Relaxed structures from a DFT study of one Na atom on free-standing monolayer 1H-WSe2 with two neighbouring empty Se columns

They can include metastable forms and reference structures, such as a clean host or a free molecule. Learned potentials proposed many of the starting structures, and made any amorphous part.

A slab (NaSe50W27, net moment 1 μB), relaxed in r2SCAN+rVV10:
78
Lattice="14.8463 8.5715 0 -14.8463 8.5715 0 0 0 17" pbc="T T F"
Se 0.697 4.208 6.232
Se -10.831 7.068 6.217
Se 4.002 4.139 6.304
Se -5.776 4.286 6.271
Se -2.477 4.296 6.253
Se 7.419 4.284 6.283
Se 2.453 7.08 6.279
Se 5.796 7.094 6.282
Se -7.481 7.156 6.276
Se -4.152 7.181 6.269
Se -0.853 7.176 6.266
Se 9.234 7.191 6.296
Se -13.013 9.624 6.331
Se -9.26 9.969 6.304
Se -5.804 10.048 6.28
Se 0.826 10.001 6.269
Se 4.137 9.959 6.268
Se 7.484 9.974 6.269
Se 10.893 10.047 6.267
Se -2.465 10.07 6.269
Se 5.783 12.814 6.266
Se 2.461 12.866 6.26
Se -3.993 12.974 6.297
Se -0.696 12.988 6.26
Se -1.99 15.985 6.295
W 3.821 2.208 7.934
W 0.326 2.415 7.93
W -2.284 2.452 7.922
W 2.38 5.149 7.935
W -7.438 5.231 7.93
W 5.724 5.173 7.93
W -4.144 5.265 7.93
W -0.869 5.264 7.934
W -12.542 7.677 7.933
W 4.125 8.05 7.93
W -9.19 8.053 7.931
W -5.811 8.125 7.929
W -2.493 8.148 7.93
W 0.811 8.09 7.931
W 7.494 8.077 7.929
W 10.978 8.185 7.925
W -7.503 10.943 7.929
W 2.483 10.933 7.929
W 5.805 10.908 7.93
W -4.103 11.024 7.929
W -0.791 11.017 7.929
W 9.135 10.952 7.932
W -5.712 13.843 7.928
W 4.117 13.763 7.929
W -2.256 13.988 7.927
W 0.942 13.965 7.927
W -0.231 16.845 7.903
Se -12.976 9.64 9.536
Se 4.01 4.143 9.56
Se 0.698 4.217 9.639
Se -5.779 4.289 9.59
Se -2.482 4.3 9.604
Se 7.422 4.284 9.573
Se -10.825 7.062 9.647
Se 2.454 7.085 9.584
Se 5.797 7.094 9.577
Se -7.48 7.156 9.583
Se -4.153 7.184 9.591
Se -0.854 7.181 9.597
Se 9.235 7.189 9.559
Se -9.254 9.969 9.556
Se -5.804 10.048 9.577
Se 0.827 10.003 9.589
Se 4.137 9.961 9.59
Se 7.481 9.972 9.591
Se 10.891 10.04 9.591
Se -2.465 10.071 9.589
Se 5.782 12.813 9.593
Se 2.46 12.866 9.595
Se -3.995 12.974 9.558
Se -0.694 12.988 9.596
Se -1.98 15.991 9.553
Na -0.971 1.591 10.783

A slab (NaSe50W27, net moment 1 μB), relaxed in r2SCAN+rVV10:
78
Lattice="14.8463 8.5715 0 -14.8463 8.5715 0 0 0 17" pbc="T T F"
Se 12.619 7.315 6.235
Se 0.763 4.113 6.303
Se -2.424 4.158 6.294
Se 4.073 4.21 6.296
Se -5.763 4.282 6.28
Se -4.116 7.13 6.286
Se -0.828 7.11 6.288
Se 2.455 7.091 6.289
Se 5.778 7.125 6.291
Se -10.88 7.16 6.289
Se -7.468 7.155 6.287
Se 9.151 7.17 6.29
Se -12.653 9.826 6.287
Se -9.154 9.993 6.296
Se -5.773 10.016 6.293
Se -2.447 10.04 6.289
Se 0.82 10.013 6.287
Se 4.112 10.003 6.284
Se 7.459 9.998 6.281
Se 10.869 10.006 6.279
Se -7.416 12.859 6.289
Se -4.045 12.928 6.297
Se 5.761 12.861 6.277
Se -0.73 13.011 6.291
Se 2.415 12.95 6.29
W -2.248 2.209 7.936
W -7.433 5.237 7.94
W -4.102 5.201 7.94
W -0.824 5.171 7.944
W 2.431 5.16 7.947
W 5.753 5.205 7.945
W 9.11 5.262 7.942
W -12.656 7.895 7.944
W -9.152 8.095 7.946
W -5.783 8.093 7.943
W -2.466 8.102 7.944
W 0.817 8.082 7.945
W 4.111 8.08 7.943
W 7.46 8.093 7.941
W 10.863 8.123 7.937
W 14.077 8.357 7.916
W -10.852 10.869 7.95
W -7.453 10.949 7.946
W 9.131 10.949 7.938
W -4.098 10.995 7.944
W -0.794 11.021 7.944
W 2.458 10.981 7.942
W 5.782 10.951 7.94
W 4.1 13.83 7.94
W -2.365 13.951 7.939
W 0.881 14.104 7.932
W 0.551 2.166 7.951
Se 0.759 4.121 9.595
Se -2.428 4.155 9.585
Se 4.077 4.215 9.598
Se -5.762 4.281 9.598
Se -4.117 7.126 9.598
Se -0.83 7.11 9.6
Se 2.456 7.095 9.601
Se 5.78 7.128 9.594
Se -10.872 7.15 9.6
Se -7.464 7.15 9.598
Se 9.153 7.172 9.591
Se 12.629 7.33 9.632
Se -12.643 9.828 9.617
Se -9.147 9.992 9.598
Se -5.771 10.015 9.595
Se -2.449 10.039 9.6
Se 0.822 10.012 9.6
Se 4.115 10.005 9.599
Se 7.461 10 9.597
Se 10.868 10.008 9.594
Se -7.413 12.861 9.599
Se -4.045 12.931 9.587
Se 5.763 12.858 9.602
Se -0.73 13.02 9.589
Se 2.419 12.951 9.586
Na 0.801 15.733 10.765

A slab (NaSe50W27, net moment 1 μB), relaxed in r2SCAN+rVV10:
78
Lattice="14.8463 8.5715 0 -14.8463 8.5715 0 0 0 17" pbc="T T F"
Se -2.183 15.829 6.235
Se 0.783 4.129 6.288
Se -2.402 4.176 6.29
Se 4.098 4.208 6.295
Se -5.743 4.264 6.286
Se -7.457 7.14 6.288
Se -4.106 7.119 6.283
Se -0.807 7.118 6.276
Se 2.484 7.087 6.286
Se 5.808 7.124 6.292
Se -10.883 7.165 6.303
Se 9.193 7.164 6.296
Se -12.641 9.833 6.286
Se -9.143 9.982 6.295
Se -5.766 10.001 6.29
Se -2.437 10.021 6.281
Se 0.849 10 6.279
Se 4.137 10.002 6.285
Se 7.492 9.992 6.288
Se 10.924 9.993 6.29
Se -7.398 12.851 6.288
Se -4.041 12.9 6.289
Se 5.765 12.859 6.287
Se -0.725 12.971 6.279
Se 2.409 12.954 6.294
W 0.531 2.223 7.943
W -2.17 2.269 7.931
W -7.418 5.226 7.944
W -4.086 5.197 7.941
W -0.798 5.195 7.94
W 2.455 5.158 7.945
W 5.776 5.203 7.945
W -9.142 8.086 7.946
W -5.772 8.08 7.942
W -2.451 8.092 7.939
W 0.84 8.076 7.939
W 4.138 8.077 7.943
W 7.493 8.085 7.944
W 10.92 8.107 7.939
W -10.838 10.871 7.949
W -7.441 10.939 7.944
W 5.805 10.945 7.943
W 9.169 10.933 7.943
W -4.087 10.974 7.94
W -0.777 10.994 7.937
W 2.474 10.979 7.939
W -5.713 13.818 7.942
W 4.087 13.832 7.943
W -2.36 13.906 7.937
W 0.81 14.082 7.936
W -0.554 16.571 7.916
W -12.676 7.956 7.95
Se 0.778 4.141 9.599
Se -2.4 4.178 9.585
Se 4.101 4.214 9.597
Se -5.744 4.266 9.599
Se -7.453 7.14 9.6
Se -4.104 7.121 9.598
Se -0.808 7.121 9.601
Se 2.482 7.093 9.598
Se 5.808 7.126 9.595
Se -10.878 7.158 9.594
Se 9.196 7.163 9.587
Se -12.634 9.84 9.616
Se -9.137 9.983 9.597
Se -5.762 10.001 9.593
Se -2.435 10.021 9.596
Se 0.847 10.001 9.597
Se 4.134 10.004 9.598
Se 7.49 9.991 9.599
Se 10.932 9.989 9.588
Se -7.394 12.852 9.598
Se -4.038 12.9 9.591
Se 5.764 12.858 9.6
Se -0.724 12.968 9.594
Se 2.405 12.952 9.584
Se -2.166 15.829 9.633
Na -0.806 1.382 10.765

A slab (NaSe50W27, net moment 1 μB), relaxed in r2SCAN+rVV10:
78
Lattice="14.8463 8.5715 0 -14.8463 8.5715 0 0 0 17" pbc="T T F"
Se 4.154 4.333 6.129
Se -9.059 10.02 6.133
Se 0.842 0.546 6.174
Se 0.807 4.093 6.232
Se -5.754 4.322 6.21
Se 7.484 4.325 6.219
Se -2.43 4.359 6.171
Se -0.782 7.145 6.212
Se 2.506 7.086 6.238
Se -10.91 7.225 6.178
Se -7.483 7.199 6.236
Se -4.116 7.19 6.202
Se 5.853 7.18 6.211
Se 9.215 7.198 6.229
Se -5.734 10.044 6.201
Se -2.417 10.024 6.209
Se 0.878 9.991 6.209
Se 4.166 10.003 6.203
Se 7.505 10.041 6.211
Se 10.922 10.052 6.235
Se -4.016 12.906 6.219
Se -0.716 12.904 6.187
Se 2.469 12.899 6.19
Se 5.765 12.895 6.211
Se -2.221 15.785 6.197
W 0.135 2.324 7.875
W -2.296 2.586 7.88
W 4.37 2.556 7.857
W 2.537 5.127 7.876
W -0.791 5.242 7.883
W -7.427 5.265 7.866
W -4.122 5.299 7.872
W 5.797 5.271 7.866
W -12.696 7.681 7.867
W -5.767 8.148 7.865
W -2.442 8.114 7.873
W 0.859 8.091 7.875
W 4.177 8.097 7.871
W 7.521 8.136 7.871
W 10.924 8.131 7.875
W -9.198 8.196 7.86
W -7.408 10.951 7.861
W -4.065 10.986 7.87
W -0.754 10.97 7.872
W 2.515 10.959 7.869
W 5.81 10.972 7.868
W 9.155 10.997 7.874
W -5.677 13.848 7.87
W -2.321 13.856 7.878
W 0.871 13.892 7.87
W 4.083 13.864 7.864
W -0.403 16.282 7.879
Se 0.811 4.097 9.531
Se -5.765 4.33 9.531
Se 7.481 4.319 9.512
Se 2.51 7.089 9.511
Se -10.898 7.224 9.547
Se -7.487 7.203 9.489
Se -4.125 7.199 9.537
Se -0.782 7.157 9.542
Se 5.852 7.174 9.528
Se 9.207 7.192 9.515
Se -5.742 10.043 9.528
Se -2.42 10.026 9.534
Se 0.881 9.995 9.535
Se 4.167 10.006 9.535
Se 7.495 10.04 9.53
Se 10.898 10.046 9.522
Se -4.023 12.9 9.526
Se 2.475 12.902 9.544
Se 5.763 12.898 9.519
Se 0.891 0.537 9.581
Se 4.162 4.319 9.601
Se -2.446 4.383 9.584
Se -9.066 10.022 9.583
Se -0.71 12.901 9.558
Se -2.229 15.782 9.563
Na -1.315 1.859 10.871

A slab (NaSe50W27, net moment 1 μB), relaxed in r2SCAN+rVV10:
78
Lattice="14.8463 8.5715 0 -14.8463 8.5715 0 0 0 17" pbc="T T F"
Se 4.173 4.358 6.248
Se 0.812 0.537 6.321
Se 7.498 4.334 6.344
Se -2.42 4.354 6.309
Se -0.776 7.137 6.349
Se -4.109 7.187 6.34
Se 5.857 7.196 6.339
Se 9.21 7.209 6.35
Se -9.034 10.017 6.263
Se -5.721 10.038 6.331
Se -2.407 10.02 6.341
Se 0.884 9.995 6.347
Se 4.17 10.017 6.344
Se 7.503 10.056 6.346
Se -4.017 12.901 6.339
Se -0.707 12.904 6.315
Se 2.476 12.912 6.342
Se -2.246 15.778 6.312
Se 0.822 4.079 6.382
Se -5.749 4.328 6.351
Se 2.509 7.096 6.372
Se -10.938 7.25 6.356
Se -7.485 7.2 6.382
Se 10.924 10.061 6.362
Se 5.757 12.913 6.364
W 0.126 2.307 8.029
W -2.283 2.578 8.015
W 4.391 2.578 7.968
W 2.552 5.137 8.006
W -0.779 5.235 8.022
W -7.422 5.268 8.012
W -4.109 5.297 8.012
W 5.816 5.284 7.989
W -12.752 7.695 8.041
W -5.761 8.148 8.003
W -2.435 8.112 8.009
W 0.86 8.093 8.011
W 4.181 8.106 8.006
W 7.523 8.146 8
W 10.914 8.138 7.999
W -9.193 8.206 8.006
W -7.388 10.965 7.985
W -4.057 10.986 7.997
W -0.751 10.974 8.006
W 2.518 10.964 8.013
W 5.813 10.982 8.011
W 9.164 10.995 8.008
W -2.326 13.848 7.998
W -5.67 13.858 7.992
W 0.863 13.895 8.013
W 4.08 13.881 8.024
W -0.452 16.273 8.009
Se 7.5 4.333 9.638
Se 2.514 7.098 9.644
Se -7.478 7.206 9.633
Se 9.209 7.202 9.642
Se -4.022 12.901 9.649
Se 0.833 4.095 9.672
Se -5.749 4.325 9.67
Se 4.185 4.35 9.725
Se -2.429 4.353 9.722
Se -0.779 7.15 9.679
Se -10.912 7.249 9.709
Se -4.114 7.194 9.675
Se 5.863 7.185 9.658
Se -9.036 10.041 9.709
Se -5.728 10.049 9.659
Se -2.415 10.027 9.666
Se 0.879 9.997 9.673
Se 4.172 10.01 9.676
Se 7.506 10.046 9.666
Se 10.92 10.05 9.653
Se -0.72 12.904 9.694
Se 2.468 12.905 9.69
Se 5.768 12.904 9.668
Se -2.267 15.765 9.684
Se 0.71 0.5 9.768
Na 3.016 1.787 10.752

A slab (NaSe50W27, net moment 1 μB), relaxed in r2SCAN+rVV10:
78
Lattice="14.8463 8.5715 0 -14.8463 8.5715 0 0 0 17" pbc="T T F"
Se 1.017 0.664 6.267
Se 0.743 4.202 6.347
Se -2.452 4.338 6.347
Se -10.866 7.163 6.331
Se -2.178 15.812 6.299
Se 4.064 4.193 6.423
Se -5.766 4.309 6.377
Se 7.439 4.307 6.388
Se 2.475 7.09 6.396
Se 5.807 7.134 6.382
Se -7.488 7.185 6.394
Se -4.142 7.191 6.376
Se -0.827 7.186 6.372
Se 9.198 7.19 6.375
Se -9.2 10.016 6.422
Se -5.787 10.047 6.384
Se 0.846 10.004 6.375
Se 4.144 9.991 6.369
Se 7.494 10.011 6.368
Se -2.454 10.055 6.376
Se 10.93 10.066 6.391
Se -4.03 12.926 6.384
Se -0.715 12.938 6.365
Se 2.449 12.904 6.36
Se 5.769 12.863 6.372
W -0.324 16.401 7.899
W 0.273 2.431 8
W -2.243 2.547 8.047
W 5.763 5.225 8.043
W -7.436 5.254 8.036
W -4.133 5.284 8.039
W -0.839 5.284 8.042
W 9.139 5.279 8.027
W -12.604 7.751 8.008
W -9.191 8.116 8.049
W -5.8 8.138 8.04
W -2.477 8.144 8.039
W 0.83 8.101 8.042
W 4.141 8.082 8.037
W 7.498 8.108 8.027
W 10.93 8.141 7.999
W 5.805 10.945 8.028
W -7.458 10.967 8.043
W -4.1 11.008 8.038
W -0.782 10.995 8.039
W 2.491 10.96 8.033
W 9.151 10.974 8.031
W 4.091 13.822 8.028
W -2.321 13.909 8.025
W 0.877 13.954 8.033
W 4.013 2.335 8.129
W 2.437 5.16 8.058
Se 2.079 1.242 9.509
Se -2.119 15.888 9.636
Se 0.729 4.21 9.727
Se 4.092 4.246 9.73
Se -5.771 4.303 9.693
Se -2.462 4.347 9.736
Se 7.452 4.316 9.688
Se -10.864 7.127 9.731
Se 2.477 7.107 9.694
Se 5.82 7.145 9.688
Se -7.482 7.174 9.687
Se -4.143 7.193 9.702
Se -0.829 7.19 9.71
Se 9.218 7.201 9.659
Se -9.146 10.009 9.726
Se -5.78 10.049 9.697
Se 0.851 10.011 9.699
Se 4.148 9.998 9.694
Se 7.491 10.009 9.686
Se 10.919 10.036 9.671
Se -2.454 10.058 9.702
Se -4.027 12.943 9.678
Se -0.717 12.949 9.708
Se 2.453 12.899 9.702
Se 5.765 12.858 9.687
Na -0.849 1.299 10.733

A slab (NaSe50W27, net moment 1 μB), relaxed in r2SCAN+rVV10:
78
Lattice="14.8463 8.5715 0 -14.8463 8.5715 0 0 0 17" pbc="T T F"
Na -0.851 1.3 6.267
Se 0.729 4.21 7.273
Se 4.092 4.246 7.271
Se -5.771 4.303 7.307
Se -2.462 4.347 7.265
Se 7.452 4.315 7.312
Se -10.864 7.127 7.269
Se 2.477 7.107 7.306
Se 5.82 7.145 7.312
Se -7.482 7.174 7.313
Se -4.143 7.193 7.298
Se -0.829 7.19 7.29
Se 9.218 7.201 7.341
Se -9.147 10.009 7.275
Se -5.78 10.049 7.303
Se 0.851 10.011 7.301
Se 4.148 9.997 7.306
Se 7.491 10.009 7.314
Se 10.92 10.036 7.329
Se -2.454 10.058 7.298
Se -4.027 12.943 7.322
Se -0.717 12.949 7.292
Se 2.453 12.899 7.298
Se 5.765 12.858 7.313
Se -2.119 15.888 7.364
Se 2.078 1.242 7.492
W 4.013 2.334 8.872
W 2.437 5.16 8.943
W 0.273 2.432 9.001
W -2.243 2.547 8.954
W 5.763 5.225 8.957
W -7.436 5.254 8.964
W -4.133 5.285 8.961
W -0.839 5.284 8.958
W 9.139 5.279 8.973
W -12.604 7.75 8.992
W -9.191 8.116 8.951
W -5.8 8.138 8.96
W -2.477 8.144 8.961
W 0.83 8.101 8.958
W 4.141 8.082 8.963
W 7.497 8.108 8.973
W 10.931 8.141 9.001
W 5.805 10.945 8.972
W -7.458 10.967 8.958
W -4.1 11.008 8.962
W -0.782 10.995 8.962
W 2.491 10.96 8.968
W 9.151 10.974 8.969
W 4.091 13.822 8.972
W -2.32 13.909 8.975
W 0.878 13.954 8.968
W -0.323 16.401 9.101
Se 4.063 4.193 10.577
Se -5.766 4.309 10.623
Se 7.439 4.307 10.612
Se 2.475 7.09 10.604
Se 5.807 7.133 10.618
Se -7.488 7.185 10.606
Se -4.142 7.191 10.625
Se -0.828 7.186 10.628
Se 9.198 7.19 10.625
Se -9.2 10.016 10.578
Se -5.787 10.047 10.616
Se 0.846 10.004 10.626
Se 4.144 9.991 10.631
Se 7.494 10.011 10.631
Se -2.454 10.055 10.624
Se 10.93 10.066 10.609
Se -4.03 12.926 10.616
Se -0.715 12.938 10.636
Se 2.449 12.904 10.64
Se 5.769 12.863 10.628
Se 1.017 0.665 10.733
Se 0.743 4.203 10.653
Se -2.452 4.338 10.654
Se -10.865 7.162 10.67
Se -2.178 15.812 10.701
